Relaxed structures: P63/mmc Ta4AlC3(0001) on Fm-3m Cu(100)

12 cells of Ta4AlC3(0001) on 15 of Cu(100), with [01-10] along [03-5]; the film is strained by −0.9% and −4.6% in the plane and +2.6% along its normal. The learned potential PET-MAD placed the film on the substrate, for up to three pairs of terminations. DFT then relaxed up to 6 Å on each side of the interface, with the rest of the substrate held and the rest of the film rigid, and the same atoms of each slab alone.

The interface (12 Al, 36 C, 105 Cu and 48 Ta atoms), relaxed in r2SCAN+rVV10:
201
Lattice="2.5239 10.0957 0 -10.0957 -2.5239 0 0 0 36" pbc="T T F"
Cu -7.572 -0.001 6.578
Cu -5.048 -0.001 6.578
Cu -2.524 -0.001 6.578
Cu -7.572 2.523 6.578
Cu -5.048 2.523 6.578
Cu -2.524 2.523 6.578
Cu 0 2.523 6.578
Cu -7.572 5.047 6.578
Cu -5.048 5.047 6.578
Cu -2.524 5.047 6.578
Cu 0 5.047 6.578
Cu -5.048 7.57 6.578
Cu -2.524 7.57 6.578
Cu 0 7.571 6.578
Cu 2.524 10.094 6.578
Cu -8.834 -1.263 8.296
Cu -6.311 -1.263 8.296
Cu -8.834 1.261 8.296
Cu -6.31 1.261 8.296
Cu -3.787 1.261 8.296
Cu -1.263 1.261 8.296
Cu -6.311 3.784 8.296
Cu -3.787 3.784 8.296
Cu -1.263 3.784 8.296
Cu -6.311 6.308 8.296
Cu -3.787 6.308 8.296
Cu -1.263 6.308 8.296
Cu 1.261 6.308 8.296
Cu -1.263 8.832 8.296
Cu 1.261 8.832 8.296
Cu -7.571 0.001 10.074
Cu -5.047 0.001 10.074
Cu -2.523 0.001 10.074
Cu 0.001 0.001 10.074
Cu -7.571 2.525 10.074
Cu -5.047 2.525 10.074
Cu -2.523 2.525 10.074
Cu 0.001 2.525 10.074
Cu -7.571 5.049 10.074
Cu -5.047 5.049 10.074
Cu -2.523 5.049 10.074
Cu 0.001 5.049 10.074
Cu -5.047 7.573 10.074
Cu -2.523 7.573 10.074
Cu 0.001 7.573 10.074
Cu -8.834 -1.262 11.828
Cu -6.31 -1.262 11.828
Cu -8.834 1.262 11.828
Cu -6.31 1.262 11.828
Cu -3.786 1.262 11.828
Cu -1.262 1.262 11.828
Cu -6.31 3.786 11.828
Cu -3.786 3.786 11.828
Cu -1.262 3.786 11.828
Cu -6.31 6.31 11.828
Cu -3.786 6.31 11.828
Cu -1.262 6.31 11.828
Cu 1.262 6.31 11.828
Cu -1.262 8.834 11.828
Cu 1.262 8.834 11.828
Cu -7.526 0.043 13.627
Cu -5.024 -0.003 13.642
Cu -2.542 -0.019 13.608
Cu -7.571 2.549 13.641
Cu -5.026 2.543 13.601
Cu -2.51 2.514 13.6
Cu 0.02 2.541 13.604
Cu -7.586 5.031 13.611
Cu -2.534 5.034 13.598
Cu 0.01 5.026 13.639
Cu -5.057 5.062 13.603
Cu -0.042 7.527 13.627
Cu -5.032 7.588 13.607
Cu -2.547 7.578 13.639
Cu 2.523 10.092 13.605
Cu -8.786 -1.216 15.301
Cu 1.205 8.776 15.306
Cu -3.697 1.257 15.428
Cu -1.25 1.252 15.358
Cu -6.186 1.384 15.39
Cu -1.239 3.706 15.423
Cu -3.771 3.794 15.368
Cu -6.305 3.876 15.428
Cu -1.37 6.197 15.392
Cu -6.322 6.325 15.378
Cu -3.865 6.324 15.424
Cu -6.289 -1.195 15.48
Cu -8.756 1.287 15.472
Cu 1.202 6.278 15.483
Cu -1.298 8.761 15.478
Cu -0.031 -0.002 16.952
Cu -7.24 0.333 17.236
Cu -4.864 2.689 17.238
Cu -2.646 4.905 17.235
Cu -2.389 -0.369 17.279
Cu -4.816 0.166 17.282
Cu -2.343 2.382 17.281
Cu 0.375 2.354 17.283
Cu -7.384 2.766 17.284
Cu -0.128 4.799 17.288
Cu -7.918 5.2 17.285
Cu -5.166 5.208 17.289
Cu -0.331 7.234 17.255
Cu -2.775 7.422 17.289
Cu -5.23 7.928 17.292
Ta -7.984 -0.462 19.515
Ta -2.936 0.883 19.475
Ta -5.879 1.663 19.469
Ta -8.791 2.532 19.474
Ta -0.831 2.993 19.477
Ta -3.746 3.798 19.463
Ta -6.652 4.59 19.484
Ta -1.611 5.932 19.469
Ta -4.535 6.706 19.487
Ta -7.501 7.564 19.477
Ta 0.517 8.041 19.513
Ta -2.468 8.842 19.475
C -1.201 1.257 20.644
C -6.266 -0.025 20.686
C -9.204 0.837 20.679
C -4.173 2.105 20.682
C -7.094 2.929 20.708
C -2.052 4.228 20.684
C -4.981 5.035 20.717
C -7.898 5.878 20.705
C 0.078 6.325 20.687
C -2.873 7.149 20.711
C -5.821 7.954 20.709
C -0.78 9.26 20.683
Ta -9.622 -0.854 22.008
Ta -4.564 0.409 22.001
Ta -7.514 1.241 22.005
Ta -2.457 2.512 21.996
Ta -5.398 3.342 22.005
Ta -8.343 4.196 22.009
Ta -0.353 4.62 22
Ta -3.286 5.453 22.006
Ta -6.241 6.296 22.011
Ta -1.185 7.569 22.005
Ta -4.14 8.399 22.009
Ta 0.911 9.678 22.007
C -7.917 -0.448 23.367
C -2.867 0.82 23.362
C -5.812 1.655 23.366
C -8.754 2.499 23.365
C -0.764 2.923 23.362
C -3.704 3.759 23.365
C -6.648 4.599 23.371
C -1.599 5.868 23.367
C -4.543 6.703 23.372
C -7.492 7.548 23.369
C 0.504 7.973 23.367
C -2.443 8.81 23.366
Ta -6.217 -0.037 24.703
Ta -9.162 0.804 24.703
Ta -1.169 1.224 24.703
Ta -4.114 2.066 24.703
Ta -7.058 2.907 24.703
Ta -2.01 4.169 24.703
Ta -4.955 5.01 24.703
Ta -7.9 5.852 24.703
Ta 0.093 6.272 24.703
Ta -2.852 7.114 24.703
Ta -5.796 7.955 24.703
Ta -0.748 9.217 24.703
C -9.572 -0.888 26.02
C -4.524 0.374 26.02
C -7.469 1.215 26.02
C -2.421 2.477 26.02
C -5.365 3.319 26.02
C -8.31 4.16 26.02
C -0.318 4.58 26.02
C -3.262 5.422 26.02
C -6.207 6.263 26.02
C -1.159 7.525 26.02
C -4.103 8.366 26.02
C 0.944 9.628 26.02
Ta -7.875 -0.48 27.272
Ta -2.827 0.782 27.272
Ta -5.772 1.623 27.272
Ta -8.717 2.465 27.272
Ta -0.724 2.885 27.272
Ta -3.669 3.727 27.272
Ta -6.613 4.568 27.272
Ta -1.565 5.83 27.272
Ta -4.51 6.671 27.272
Ta -7.455 7.513 27.272
Ta 0.538 7.933 27.272
Ta -2.407 8.775 27.272
Al -6.184 -0.072 29.501
Al -9.129 0.77 29.501
Al -1.136 1.19 29.501
Al -4.081 2.032 29.501
Al -7.025 2.873 29.501
Al -1.977 4.135 29.501
Al -4.922 4.976 29.501
Al -7.867 5.817 29.501
Al 0.126 6.238 29.501
Al -2.819 7.08 29.501
Al -5.763 7.921 29.501
Al -0.716 9.183 29.501

The strained slab of P63/mmc Ta4AlC3(0001) alone (12 Al, 36 C and 48 Ta atoms), relaxed in r2SCAN+rVV10:
96
Lattice="2.5239 10.0957 0 -10.0957 -2.5239 0 0 0 24" pbc="T T F"
Ta -7.913 -0.419 7.032
Ta -2.865 0.843 7.032
Ta -5.809 1.684 7.032
Ta -8.754 2.525 7.032
Ta -0.762 2.946 7.032
Ta -3.706 3.787 7.032
Ta -6.651 4.629 7.032
Ta -1.603 5.891 7.032
Ta -4.547 6.732 7.032
Ta -7.492 7.573 7.032
Ta 0.5 7.994 7.032
Ta -2.444 8.835 7.032
C -6.216 -0.012 8.209
C -9.161 0.829 8.209
C -1.168 1.25 8.209
C -4.113 2.091 8.209
C -7.058 2.932 8.209
C -2.01 4.194 8.209
C -4.954 5.036 8.209
C -7.899 5.877 8.209
C 0.094 6.298 8.209
C -2.851 7.139 8.209
C -5.796 7.98 8.209
C -0.748 9.242 8.209
Ta -9.569 -0.866 9.529
Ta -4.521 0.396 9.529
Ta -7.466 1.238 9.529
Ta -2.418 2.5 9.529
Ta -5.363 3.341 9.529
Ta -8.307 4.182 9.529
Ta -0.315 4.603 9.529
Ta -3.259 5.444 9.529
Ta -6.204 6.285 9.529
Ta -1.156 7.547 9.529
Ta -4.101 8.389 9.529
Ta 0.947 9.651 9.529
C -7.88 -0.452 10.893
C -2.832 0.81 10.893
C -5.777 1.651 10.893
C -8.721 2.492 10.893
C -0.729 2.913 10.893
C -3.673 3.754 10.893
C -6.618 4.596 10.893
C -1.57 5.858 10.893
C -4.514 6.699 10.893
C -7.459 7.54 10.893
C 0.533 7.961 10.893
C -2.411 8.802 10.893
Ta -6.188 -0.041 12.23
Ta -9.132 0.8 12.23
Ta -1.14 1.22 12.23
Ta -4.084 2.062 12.23
Ta -7.029 2.903 12.23
Ta -1.981 4.165 12.23
Ta -4.926 5.006 12.23
Ta -7.87 5.848 12.23
Ta 0.122 6.268 12.23
Ta -2.822 7.11 12.23
Ta -5.767 7.951 12.23
Ta -0.719 9.213 12.23
C -9.543 -0.892 13.548
C -4.495 0.37 13.548
C -7.439 1.211 13.548
C -2.392 2.473 13.548
C -5.336 3.315 13.548
C -8.281 4.156 13.548
C -0.288 4.577 13.548
C -3.233 5.418 13.548
C -6.177 6.259 13.548
C -1.13 7.521 13.548
C -4.074 8.362 13.548
C 0.974 9.624 13.548
Ta -7.846 -0.484 14.8
Ta -2.798 0.778 14.8
Ta -5.743 1.619 14.8
Ta -8.687 2.461 14.8
Ta -0.695 2.881 14.8
Ta -3.639 3.723 14.8
Ta -6.584 4.564 14.8
Ta -1.536 5.826 14.8
Ta -4.481 6.667 14.8
Ta -7.425 7.509 14.8
Ta 0.567 7.929 14.8
Ta -2.377 8.771 14.8
Al -6.155 -0.076 17.029
Al -9.099 0.766 17.029
Al -1.107 1.186 17.029
Al -4.051 2.028 17.029
Al -6.996 2.869 17.029
Al -1.948 4.131 17.029
Al -4.893 4.972 17.029
Al -7.837 5.814 17.029
Al 0.155 6.234 17.029
Al -2.789 7.075 17.029
Al -5.734 7.917 17.029
Al -0.686 9.179 17.029

The interface (12 Al, 36 C, 105 Cu and 48 Ta atoms), relaxed in r2SCAN+rVV10:
201
Lattice="2.5239 10.0957 0 -10.0957 -2.5239 0 0 0 35.84" pbc="T T F"
Cu -7.572 -0.001 6.601
Cu -5.048 -0.001 6.601
Cu -2.524 -0.001 6.601
Cu -7.572 2.523 6.601
Cu -5.048 2.523 6.601
Cu -2.524 2.523 6.601
Cu 0 2.523 6.601
Cu -7.572 5.047 6.601
Cu -5.048 5.047 6.601
Cu -2.524 5.047 6.601
Cu 0 5.047 6.601
Cu -5.048 7.57 6.601
Cu -2.524 7.57 6.601
Cu 0 7.571 6.601
Cu 2.524 10.094 6.601
Cu -8.834 -1.263 8.319
Cu -6.311 -1.263 8.319
Cu -8.834 1.261 8.319
Cu -6.31 1.261 8.319
Cu -3.787 1.261 8.319
Cu -1.263 1.261 8.319
Cu -6.311 3.784 8.319
Cu -3.787 3.784 8.319
Cu -1.263 3.784 8.319
Cu -6.311 6.308 8.319
Cu -3.787 6.308 8.319
Cu -1.263 6.308 8.319
Cu 1.261 6.308 8.319
Cu -1.263 8.832 8.319
Cu 1.261 8.832 8.319
Cu -7.571 0.001 10.096
Cu -5.047 0.001 10.096
Cu -2.523 0.001 10.096
Cu 0.001 0.001 10.096
Cu -7.571 2.525 10.096
Cu -5.047 2.525 10.096
Cu -2.523 2.525 10.096
Cu 0.001 2.525 10.096
Cu -7.571 5.049 10.096
Cu -5.047 5.049 10.096
Cu -2.523 5.049 10.096
Cu 0.001 5.049 10.096
Cu -5.047 7.573 10.096
Cu -2.523 7.573 10.096
Cu 0.001 7.573 10.096
Cu -8.834 -1.262 11.85
Cu -6.31 -1.262 11.85
Cu -8.834 1.262 11.85
Cu -6.31 1.262 11.85
Cu -3.786 1.262 11.85
Cu -1.262 1.262 11.85
Cu -6.31 3.786 11.85
Cu -3.786 3.786 11.85
Cu -1.262 3.786 11.85
Cu -6.31 6.31 11.85
Cu -3.786 6.31 11.85
Cu -1.262 6.31 11.85
Cu 1.262 6.31 11.85
Cu -1.262 8.834 11.85
Cu 1.262 8.834 11.85
Cu -7.605 -0.035 13.645
Cu -7.608 2.496 13.645
Cu -5.074 2.506 13.617
Cu -2.521 2.522 13.622
Cu -7.564 5.04 13.645
Cu -5.049 5.049 13.625
Cu -2.507 5.074 13.616
Cu -7.563 7.565 13.649
Cu -5.039 7.565 13.645
Cu -2.496 7.608 13.644
Cu 0.037 7.606 13.645
Cu -5.05 -0.003 13.652
Cu -2.506 0.023 13.652
Cu -0.021 2.508 13.652
Cu 0.004 5.052 13.651
Cu -3.783 3.781 15.325
Cu -8.92 1.183 15.437
Cu -6.386 1.187 15.41
Cu -3.829 1.324 15.433
Cu -6.336 3.723 15.374
Cu -1.324 3.832 15.433
Cu -3.725 6.335 15.371
Cu -1.188 6.386 15.408
Cu -1.178 8.921 15.436
Cu -8.85 -1.346 15.479
Cu -6.322 -1.275 15.466
Cu -1.281 1.286 15.453
Cu -6.27 6.273 15.453
Cu 1.274 6.325 15.466
Cu 1.35 8.854 15.479
Cu -4.912 4.907 17.068
Cu -5.037 0.069 17.239
Cu -7.724 2.346 17.192
Cu -5.276 2.514 17.209
Cu -0.075 5.045 17.241
Cu -2.522 5.275 17.205
Cu -2.34 7.72 17.187
Cu -7.706 -0.168 17.321
Cu -2.498 0.166 17.282
Cu -0.16 2.507 17.282
Cu -2.696 2.7 17.281
Cu -7.353 4.883 17.34
Cu -4.874 7.351 17.342
Cu 0.173 7.715 17.321
Cu -7.512 7.521 17.368
Al -9.157 1.114 19.223
Al -1.349 1.36 19.235
Al -1.101 9.168 19.224
Al -8.566 -1.737 19.264
Al -6.339 0.183 19.325
Al -4.145 2.074 19.287
Al -6.997 3.137 19.322
Al -2.052 4.16 19.284
Al -5.508 5.523 19.267
Al -0.16 6.352 19.327
Al -3.122 7.011 19.323
Al 1.749 8.58 19.264
Ta -3.885 3.902 21.546
Ta -5.151 -1.158 21.567
Ta -8.078 -0.287 21.573
Ta -0.1 0.115 21.552
Ta -3.03 0.934 21.566
Ta -5.965 1.808 21.578
Ta -0.918 3.046 21.566
Ta -6.845 4.757 21.573
Ta 1.174 5.166 21.568
Ta -1.792 5.98 21.577
Ta -4.741 6.86 21.574
Ta 0.303 8.094 21.574
C -6.841 -1.554 22.808
C -1.784 -0.308 22.8
C -4.727 0.536 22.795
C -7.667 1.394 22.805
C 0.324 1.8 22.798
C -2.63 2.646 22.771
C -5.575 3.502 22.794
C -0.52 4.743 22.795
C -3.486 5.591 22.795
C -6.423 6.439 22.808
C 1.57 6.856 22.808
C -1.379 7.683 22.803
Ta -8.53 -1.971 24.103
Ta -3.484 -0.712 24.103
Ta -6.418 0.134 24.104
Ta -1.377 1.394 24.098
Ta -4.315 2.237 24.097
Ta -7.265 3.077 24.103
Ta 0.726 3.499 24.103
Ta -2.22 4.33 24.097
Ta -5.163 5.178 24.099
Ta -0.118 6.435 24.104
Ta -3.06 7.281 24.103
Ta 1.987 8.545 24.103
C -5.171 -1.123 25.455
C -8.116 -0.281 25.455
C -0.124 0.139 25.455
C -3.068 0.981 25.455
C -6.013 1.822 25.455
C -0.965 3.084 25.455
C -3.909 3.925 25.455
C -6.854 4.766 25.455
C 1.138 5.187 25.455
C -1.806 6.028 25.455
C -4.751 6.87 25.455
C 0.297 8.132 25.455
Ta -6.869 -1.527 26.807
Ta -1.821 -0.265 26.807
Ta -4.766 0.576 26.807
Ta -7.71 1.418 26.807
Ta 0.282 1.838 26.807
Ta -2.662 2.68 26.807
Ta -5.607 3.521 26.807
Ta -0.559 4.783 26.807
Ta -3.504 5.624 26.807
Ta -6.448 6.465 26.807
Ta 1.544 6.886 26.807
Ta -1.4 7.728 26.807
C -8.559 -1.94 28.118
C -3.511 -0.678 28.118
C -6.456 0.164 28.118
C -1.408 1.425 28.118
C -4.353 2.267 28.118
C -7.297 3.108 28.118
C 0.695 3.529 28.118
C -2.249 4.37 28.118
C -5.194 5.211 28.118
C -0.146 6.473 28.118
C -3.091 7.315 28.118
C 1.957 8.577 28.118
Ta -5.204 -1.085 29.367
Ta -8.149 -0.244 29.367
Ta -0.157 0.177 29.367
Ta -3.101 1.018 29.367
Ta -6.046 1.859 29.367
Ta -0.998 3.121 29.367
Ta -3.942 3.963 29.367
Ta -6.887 4.804 29.367
Ta 1.105 5.224 29.367
Ta -1.839 6.066 29.367
Ta -4.784 6.907 29.367
Ta 0.264 8.169 29.367

The strained slab of P63/mmc Ta4AlC3(0001) alone (12 Al, 36 C and 48 Ta atoms), relaxed in r2SCAN+rVV10:
96
Lattice="2.5239 10.0957 0 -10.0957 -2.5239 0 0 0 24" pbc="T T F"
Al -8.513 -1.977 6.944
Al -3.465 -0.714 6.945
Al -6.409 0.126 6.944
Al -1.362 1.388 6.945
Al -4.306 2.228 6.944
Al -7.251 3.071 6.944
Al 0.741 3.492 6.944
Al -2.202 4.333 6.944
Al -5.148 5.174 6.944
Al -0.1 6.436 6.944
Al -3.044 7.278 6.944
Al 2.004 8.539 6.944
Ta -5.157 -1.126 9.229
Ta -8.102 -0.284 9.229
Ta -0.109 0.136 9.229
Ta -3.054 0.978 9.229
Ta -5.998 1.819 9.229
Ta -0.95 3.081 9.229
Ta -3.895 3.922 9.228
Ta -6.84 4.763 9.229
Ta 1.153 5.184 9.229
Ta -1.792 6.026 9.229
Ta -4.736 6.867 9.229
Ta 0.312 8.129 9.229
C -6.848 -1.538 10.464
C -1.8 -0.276 10.464
C -4.745 0.565 10.464
C -7.689 1.407 10.464
C 0.303 1.827 10.464
C -2.642 2.669 10.464
C -5.586 3.51 10.464
C -0.538 4.772 10.464
C -3.483 5.613 10.464
C -6.428 6.455 10.464
C 1.565 6.875 10.464
C -1.38 7.717 10.464
Ta -8.536 -1.954 11.769
Ta -3.488 -0.692 11.77
Ta -6.432 0.149 11.769
Ta -1.384 1.411 11.77
Ta -4.329 2.252 11.769
Ta -7.274 3.094 11.77
Ta 0.719 3.514 11.77
Ta -2.226 4.356 11.769
Ta -5.17 5.197 11.77
Ta -0.122 6.459 11.769
Ta -3.067 7.3 11.77
Ta 1.981 8.562 11.769
C -5.182 -1.101 13.116
C -8.126 -0.26 13.116
C -0.134 0.161 13.116
C -3.078 1.002 13.116
C -6.023 1.843 13.116
C -0.975 3.105 13.116
C -3.92 3.946 13.116
C -6.864 4.788 13.116
C 1.128 5.208 13.116
C -1.816 6.05 13.116
C -4.761 6.891 13.116
C 0.287 8.153 13.116
Ta -6.879 -1.506 14.468
Ta -1.831 -0.244 14.468
Ta -4.776 0.598 14.468
Ta -7.72 1.439 14.468
Ta 0.272 1.86 14.468
Ta -2.673 2.701 14.468
Ta -5.617 3.542 14.468
Ta -0.569 4.804 14.468
Ta -3.514 5.646 14.468
Ta -6.458 6.487 14.468
Ta 1.534 6.907 14.468
Ta -1.411 7.749 14.468
C -8.569 -1.918 15.779
C -3.521 -0.656 15.779
C -6.466 0.185 15.779
C -1.418 1.447 15.779
C -4.363 2.288 15.779
C -7.307 3.129 15.779
C 0.685 3.55 15.779
C -2.259 4.391 15.779
C -5.204 5.233 15.779
C -0.156 6.495 15.779
C -3.101 7.336 15.779
C 1.947 8.598 15.779
Ta -5.215 -1.064 17.028
Ta -8.159 -0.223 17.028
Ta -0.167 0.198 17.028
Ta -3.111 1.039 17.028
Ta -6.056 1.881 17.028
Ta -1.008 3.143 17.028
Ta -3.952 3.984 17.028
Ta -6.897 4.825 17.028
Ta 1.095 5.246 17.028
Ta -1.849 6.087 17.028
Ta -4.794 6.928 17.028
Ta 0.254 8.19 17.028
